Relaxed surfaces of V6CN2 (P-31m)

Miller indices refer to the conventional cell with roughly a = 4.9 Å, c = 4.5 Å. A slab's termination, or an adsorbate's site, needn't be the most stable one. Unless it was free, the lattice is the bulk crystal's, which may come from another functional.

A (11-21) slab (10 C, 20 N and 60 V atoms), relaxed in r2SCAN:
90
Lattice="6.672 0 0 -2.4783 13.1118 0 0 0 25.3516" pbc="T T F"
C 0.009 0.007 7.49
N 0.291 3.495 8.191
N 2.135 5.666 8.2
N -0.951 9.947 8.177
V -1.138 11.954 8.234
N 0.849 12.171 8.172
V 5.058 3.492 8.446
V 0.132 5.491 8.381
V 1.818 7.551 8.403
V 3.801 9.936 8.438
V 2.961 0.945 8.484
V 0.452 1.548 8.513
V 2.787 12.365 8.508
V 4.051 5.795 8.61
V -0.711 8.044 8.604
V 0.928 10.276 8.645
V 2.173 3.758 8.651
C 3.602 2.555 9.381
C 2.359 9.107 9.442
V 0.141 3.581 10.32
V 1.95 5.751 10.331
V -1.082 10.107 10.307
V 0.724 12.296 10.299
V 4.99 1.387 10.366
V 3.759 7.948 10.4
N 0.281 1.594 10.487
N 3.926 5.978 10.533
N -0.939 8.134 10.526
N 2.696 12.533 10.483
V -1.999 12.725 10.603
V 2.237 1.781 10.692
V 4.105 4.01 10.719
V -0.778 6.169 10.669
V 1.023 8.32 10.726
V 2.875 10.585 10.706
C 0.576 5.054 11.626
C -0.67 11.608 11.586
V 0.121 1.798 12.473
V 1.943 3.92 12.549
V 3.693 6.098 12.505
V -1.11 8.34 12.498
V 0.696 10.479 12.528
V 2.461 12.66 12.469
N 2.09 1.947 12.667
N 3.915 4.135 12.685
N 0.862 8.501 12.683
N 2.664 10.693 12.668
V 4.062 2.162 12.802
V 2.831 8.715 12.823
V -0.167 13.096 12.847
V -0.788 4.284 12.879
V 1.066 6.534 12.883
V -2.036 10.854 12.854
C 5.429 1.028 13.726
C 4.196 7.586 13.766
V 1.9 2.072 14.632
V 0.652 8.609 14.646
V 2.504 10.874 14.626
V 3.768 4.301 14.66
V -1.147 6.469 14.749
V -2.368 13.025 14.682
N 2.078 0.104 14.819
N 4.465 11.06 14.826
N 5.723 4.488 14.865
N 0.83 6.66 14.868
V 4.055 0.332 15.021
V 5.863 2.501 15.032
V 1.014 4.695 14.985
V 4.608 9.087 15.044
V -0.233 11.246 14.951
V 2.803 6.898 15.052
C 1.168 10.087 15.91
C 2.403 3.527 15.97
V 1.954 0.287 16.742
V 3.832 2.324 16.701
V 2.598 8.918 16.707
V 4.237 11.15 16.748
V 5.553 4.534 16.839
V 0.739 6.829 16.844
V 0.947 2.59 16.905
V 3.044 5.137 16.868
V -0.275 9.258 16.914
V 1.708 11.643 16.948
V 5.873 0.591 16.97
V 4.664 7.24 17.118
N 3.869 0.416 17.151
N 5.713 2.587 17.16
N 2.677 7.023 17.179
N 4.477 9.247 17.175
C -0.677 6.075 17.862

A (11-21) slab (5 C, 10 N and 30 V atoms), relaxed in r2SCAN with the first 18 atoms held:
45
Lattice="6.672 0 0 1.2392 6.5559 0 0 0 24.46" pbc="T T F"
V 3.179 0.75 10.33
V 1.327 2.984 10.33
V 6.229 5.162 10.379
N 5.147 0.579 10.517
N 1.525 4.95 10.517
V 0.443 0.367 10.656
V 5.345 2.545 10.705
V 3.493 4.779 10.705
C 1.811 1.501 11.597
V 4.949 0.456 12.488
V 3.179 2.634 12.537
V 1.368 4.778 12.488
N 5.147 2.422 12.676
N 3.336 4.608 12.676
V 5.304 4.396 12.815
V 2.295 0.017 12.863
V 0.443 2.252 12.863
C 6.672 5.529 13.755
C 7.904 6.55 7.492
N 3.324 0.912 8.203
N 1.514 3.097 8.203
V 1.34 1.11 8.262
V 5.259 0.727 8.542
V 6.269 3.096 8.468
V 1.691 5.033 8.542
V 4.207 5.585 8.468
V 3.378 2.8 8.671
C 4.822 3.996 9.404
V 4.997 2.251 14.639
V 3.139 4.492 14.639
V 0.114 0.095 14.712
N 6.961 2.064 14.845
N 3.321 6.457 14.845
V 2.263 1.875 14.966
V 7.104 4.047 15.036
V 5.296 6.229 15.036
C 3.652 3.026 15.946
V 5.077 4.207 16.718
V 6.734 1.996 16.766
V 3.212 6.247 16.766
V 4.236 1.453 16.952
V 2.215 3.892 16.952
V 7.143 5.92 16.982
N 6.97 3.909 17.164
N 5.136 6.122 17.164

A (10-11) slab (4 C, 8 N and 24 V atoms), relaxed in r2SCAN with the first 15 atoms held:
36
Lattice="4.9158 0 0 2.4579 6.2028 0 0 0 26.4274" pbc="T T F"
V 1.62 2.162 10.844
C 2.458 0.359 11.138
V 5.754 4.759 11.431
N 4.916 2.973 11.654
V 4.133 1.166 11.9
V 3.296 3.828 12.417
V 1.62 0.17 12.955
V 5.698 2.833 13.472
N 4.916 1.025 13.718
V 6.536 5.443 13.941
C 2.458 3.64 14.234
V 3.296 1.837 14.528
N 2.458 0.051 14.75
V 4.133 4.447 14.996
V 0.838 0.907 15.513
N 2.257 0.763 7.54
V 3.188 2.443 7.681
C 4.951 3.325 7.909
V 4.112 5.176 7.962
V 0.729 1.474 8.443
N 2.416 5.87 8.521
V 1.651 4.101 8.813
V 3.253 0.431 9.273
V 4.044 3.108 9.866
V 3.257 5.744 10.395
N 2.447 3.947 10.63
V 1.665 3.531 16.045
V 5.724 6.12 16.546
N 4.922 4.324 16.8
V 4.104 2.554 17.081
C 4.931 0.748 17.428
V 3.279 5.149 17.587
V 1.727 1.637 17.871
N 2.563 3.371 17.993
V 5.872 4.247 18.461
V 3.636 0.344 18.88

A (0001) slab (3 C, 6 N and 18 V atoms), relaxed in r2SCAN:
27
Lattice="4.9158 0 0 -2.4579 4.2572 0 0 0 28.0934" pbc="T T F"
N 2.458 1.419 7.575
V 0.873 1.516 8.524
V -1.582 2.743 8.524
V 0.708 4.256 8.524
C 0 0 9.495
V 1.683 0.003 10.631
V 4.072 1.456 10.631
V 1.619 2.798 10.631
N 2.458 1.419 11.789
N 0 2.838 11.788
V 3.236 0 12.944
V 0.84 1.454 12.944
V -1.618 2.803 12.944
C 0 0 14.047
V 1.679 0 15.149
V -0.84 1.454 15.149
V 1.618 2.803 15.149
N 2.458 1.419 16.305
N 0 2.838 16.304
V 0.839 1.459 17.462
V -1.614 2.801 17.462
V 0.775 4.254 17.462
C 0 0 18.599
V 1.749 0.001 19.57
V 4.04 1.514 19.57
V 1.584 2.741 19.57
N 0 2.838 20.518

A (10-10) slab (3 C, 6 N and 18 V atoms), relaxed in r2SCAN:
27
Lattice="4.5111 0 0 0 4.9158 0 0 0 25.9764" pbc="T T F"
N 2.256 0 7.194
V 3.224 1.539 7.469
V 1.287 3.377 7.469
V 1.173 0.812 8.712
C 0 2.458 8.659
V 3.338 4.104 8.712
N 2.256 0 10.17
V 3.407 1.63 10.166
V 1.104 3.286 10.166
V 1.117 0.833 11.547
V 3.395 4.083 11.547
N 2.256 2.458 11.56
C 0 0 12.988
V 3.392 1.679 12.988
V 1.119 3.236 12.988
V 1.117 0.833 14.43
N 2.256 2.458 14.416
V 3.395 4.083 14.43
N 2.256 0 15.806
V 3.407 1.63 15.81
V 1.104 3.286 15.81
V 1.173 0.812 17.264
C 0 2.458 17.317
V 3.338 4.104 17.264
V 3.224 1.539 18.507
V 1.287 3.377 18.507
N 2.256 0 18.783

A (11-21) slab (8 C, 16 N and 48 V atoms), relaxed in RPBE:
72
Lattice="6.7445 0 0 -2.5184 13.2518 0 0 0 23.2845" pbc="T T F"
C 0.021 0.004 7.499
N 0.297 3.529 8.21
N 2.156 5.718 8.206
N -0.966 10.052 8.165
V -1.148 12.07 8.233
N 0.85 12.3 8.172
V 0.145 5.537 8.39
V 1.847 7.629 8.412
V 3.836 10.022 8.436
V 3.011 0.957 8.498
V 0.461 1.563 8.529
V 5.115 3.515 8.476
V 2.807 12.496 8.518
V 4.087 5.854 8.622
V -0.729 8.132 8.61
V 0.934 10.381 8.647
V 2.201 3.79 8.671
C 3.642 2.577 9.42
C 2.379 9.204 9.466
V -1.113 10.219 10.325
V 0.717 12.441 10.326
V 5.056 1.4 10.388
V 0.139 3.61 10.371
V 1.967 5.813 10.369
V 3.795 8.024 10.407
N 0.296 1.612 10.52
N -0.955 8.22 10.539
N 2.71 12.664 10.506
N 3.965 6.028 10.553
V -2.038 12.87 10.635
V 2.269 1.815 10.747
V -0.789 6.229 10.7
V 2.882 10.693 10.747
V 4.128 4.04 10.775
V 1.026 8.425 10.765
C -0.696 11.736 11.608
C 0.575 5.115 11.677
V 0.129 1.783 12.538
V 3.742 6.158 12.538
V -1.147 8.425 12.52
V 2.496 12.811 12.51
V 1.917 3.98 12.65
V 0.668 10.622 12.584
N 0.834 8.63 12.746
N 2.659 10.823 12.732
N 2.102 1.987 12.764
N 3.914 4.186 12.779
V 4.086 2.198 12.897
V 2.828 8.827 12.878
V -2.087 11.037 12.916
V -0.26 13.24 12.913
V -0.837 4.409 12.958
V 0.992 6.632 12.959
C 4.245 7.647 13.819
C 5.5 1.021 13.864
V -1.055 6.47 14.637
V -2.321 13.06 14.614
V 0.608 8.718 14.675
V 2.537 10.996 14.662
V 4.027 0.083 14.808
V 1.936 2.036 14.755
V 6.131 2.642 14.787
V 3.817 4.354 14.766
V 2.788 6.828 14.848
V 4.776 9.221 14.873
V -0.265 11.313 14.895
N 2.1 0.069 15.075
N 5.774 4.55 15.113
V 1.027 4.781 15.052
N 0.845 6.798 15.119
N 4.468 11.133 15.078
C 2.377 3.595 15.785

A (11-21) slab with H added as an adsorbate (8 C, 1 H, 16 N and 48 V atoms), relaxed in RPBE with the first 37 atoms held:
73
Lattice="6.7445 0 0 -2.5184 13.2518 0 0 0 23.2845" pbc="T T F"
C 0.021 0.004 6.249
N -0.966 10.052 6.915
N 0.85 12.3 6.922
N 0.297 3.529 6.96
N 2.156 5.718 6.956
V -1.148 12.07 6.983
V 0.145 5.537 7.14
V 3.011 0.957 7.248
V 5.115 3.515 7.226
V 1.847 7.629 7.162
V 3.836 10.022 7.186
V 0.461 1.563 7.279
V 2.807 12.496 7.268
V 2.201 3.79 7.421
V 4.087 5.854 7.372
V -0.729 8.132 7.36
V 0.934 10.381 7.397
C 3.642 2.577 8.17
C 2.379 9.204 8.216
V 5.056 1.4 9.138
V 0.139 3.61 9.121
V 1.967 5.813 9.119
V -1.113 10.219 9.075
V 0.717 12.441 9.076
V 3.795 8.024 9.157
N 0.296 1.612 9.27
N 3.965 6.028 9.303
N -0.955 8.22 9.289
N 2.71 12.664 9.256
V -2.038 12.87 9.385
V 2.269 1.815 9.497
V 4.128 4.04 9.525
V -0.789 6.229 9.45
V 1.026 8.425 9.515
V 2.882 10.693 9.497
C 0.575 5.115 10.427
C -0.696 11.736 10.358
V 0.13 1.786 11.286
V 3.74 6.16 11.288
V -1.147 8.425 11.27
V 0.67 10.619 11.323
V 2.493 12.812 11.261
V 1.917 3.982 11.4
N 2.102 1.987 11.512
N 3.912 4.19 11.528
N 0.833 8.629 11.498
N 2.66 10.825 11.486
V 4.086 2.202 11.642
V 2.825 8.828 11.625
V 5.905 4.414 11.707
V 0.993 6.63 11.708
V -2.083 11.03 11.669
V -0.258 13.239 11.667
C 5.497 1.027 12.609
C 4.242 7.653 12.574
V -1.057 6.471 13.385
V 0.605 8.718 13.43
V 2.536 11.011 13.419
V -2.323 13.07 13.36
V 1.935 2.042 13.503
V 6.132 2.645 13.533
V 3.814 4.356 13.516
V 4.026 0.113 13.57
V 2.782 6.816 13.586
V 4.773 9.233 13.617
V -0.265 11.33 13.67
N 2.101 0.077 13.824
V 1.024 4.781 13.802
N 4.468 11.14 13.821
N 5.77 4.552 13.863
N 0.842 6.802 13.861
H 1.089 10.268 14.436
C 2.372 3.599 14.538

A (11-21) slab with H added as an adsorbate (8 C, 1 H, 16 N and 48 V atoms), relaxed in RPBE with the first 37 atoms held:
73
Lattice="6.7445 0 0 -2.5184 13.2518 0 0 0 23.2845" pbc="T T F"
C 0.021 0.004 6.249
N -0.966 10.052 6.915
N 0.85 12.3 6.922
N 0.297 3.529 6.96
N 2.156 5.718 6.956
V -1.148 12.07 6.983
V 0.145 5.537 7.14
V 3.011 0.957 7.248
V 5.115 3.515 7.226
V 1.847 7.629 7.162
V 3.836 10.022 7.186
V 0.461 1.563 7.279
V 2.807 12.496 7.268
V 2.201 3.79 7.421
V 4.087 5.854 7.372
V -0.729 8.132 7.36
V 0.934 10.381 7.397
C 3.642 2.577 8.17
C 2.379 9.204 8.216
V 5.056 1.4 9.138
V 0.139 3.61 9.121
V 1.967 5.813 9.119
V -1.113 10.219 9.075
V 0.717 12.441 9.076
V 3.795 8.024 9.157
N 0.296 1.612 9.27
N 3.965 6.028 9.303
N -0.955 8.22 9.289
N 2.71 12.664 9.256
V -2.038 12.87 9.385
V 2.269 1.815 9.497
V 4.128 4.04 9.525
V -0.789 6.229 9.45
V 1.026 8.425 9.515
V 2.882 10.693 9.497
C 0.575 5.115 10.427
C -0.696 11.736 10.358
V 0.132 1.785 11.285
V 3.744 6.167 11.293
V -1.145 8.428 11.271
V 0.666 10.625 11.342
V 2.497 12.81 11.256
V 1.917 3.98 11.401
N 2.104 1.986 11.512
N 3.912 4.192 11.529
N 0.839 8.629 11.492
N 2.664 10.822 11.479
V 4.087 2.2 11.645
V 2.823 8.827 11.625
V 5.905 4.413 11.707
V 0.993 6.629 11.706
V -2.08 11.028 11.676
V -0.262 13.24 11.665
C 5.497 1.023 12.607
C 4.251 7.665 12.58
V -1.058 6.463 13.386
V 0.616 8.705 13.42
V 2.544 11.005 13.404
V -2.32 13.071 13.357
V 1.941 2.036 13.504
V 6.129 2.64 13.532
V 3.813 4.357 13.516
V 4.026 0.083 13.554
V 2.785 6.845 13.595
V 4.791 9.217 13.663
V -0.281 11.321 13.696
N 2.101 0.066 13.827
V 1.029 4.777 13.802
N 4.445 11.146 13.82
N 5.773 4.547 13.861
N 0.846 6.788 13.86
C 2.377 3.593 14.537
H -0.355 9.675 14.636

A (11-21) slab with H added as an adsorbate (8 C, 1 H, 16 N and 48 V atoms), relaxed in RPBE with the first 37 atoms held:
73
Lattice="6.7445 0 0 -2.5184 13.2518 0 0 0 23.2845" pbc="T T F"
C 0.021 0.004 6.249
N -0.966 10.052 6.915
N 0.85 12.3 6.922
N 0.297 3.529 6.96
N 2.156 5.718 6.956
V -1.148 12.07 6.983
V 0.145 5.537 7.14
V 3.011 0.957 7.248
V 5.115 3.515 7.226
V 1.847 7.629 7.162
V 3.836 10.022 7.186
V 0.461 1.563 7.279
V 2.807 12.496 7.268
V 2.201 3.79 7.421
V 4.087 5.854 7.372
V -0.729 8.132 7.36
V 0.934 10.381 7.397
C 3.642 2.577 8.17
C 2.379 9.204 8.216
V 5.056 1.4 9.138
V 0.139 3.61 9.121
V 1.967 5.813 9.119
V -1.113 10.219 9.075
V 0.717 12.441 9.076
V 3.795 8.024 9.157
N 0.296 1.612 9.27
N 3.965 6.028 9.303
N -0.955 8.22 9.289
N 2.71 12.664 9.256
V -2.038 12.87 9.385
V 2.269 1.815 9.497
V 4.128 4.04 9.525
V -0.789 6.229 9.45
V 1.026 8.425 9.515
V 2.882 10.693 9.497
C 0.575 5.115 10.427
C -0.696 11.736 10.358
V 0.136 1.776 11.283
V 3.747 6.159 11.287
V -1.149 8.428 11.268
V 0.669 10.623 11.336
V 2.498 12.811 11.256
V 1.926 3.976 11.419
N 2.107 1.983 11.515
N 3.914 4.189 11.534
N 0.832 8.632 11.497
N 2.659 10.823 11.484
V 4.088 2.203 11.643
V 2.825 8.825 11.625
V -0.837 4.418 11.697
V 0.981 6.629 11.705
V -2.086 11.036 11.666
V -0.255 13.238 11.656
C 5.502 1.024 12.606
C 4.238 7.655 12.571
V -1.072 6.473 13.388
V 0.599 8.715 13.425
V 2.54 11.007 13.413
V -2.317 13.074 13.365
V 1.941 2.052 13.511
V 6.148 2.644 13.517
V 3.803 4.353 13.525
V 4.039 0.089 13.558
V 2.778 6.811 13.579
V 4.783 9.23 13.621
V -0.261 11.326 13.645
N 2.105 0.1 13.819
V 1.02 4.777 13.788
N 4.473 11.143 13.827
N 5.754 4.55 13.851
N 0.832 6.786 13.86
C 2.377 3.591 14.732
H 2.464 3.519 15.835
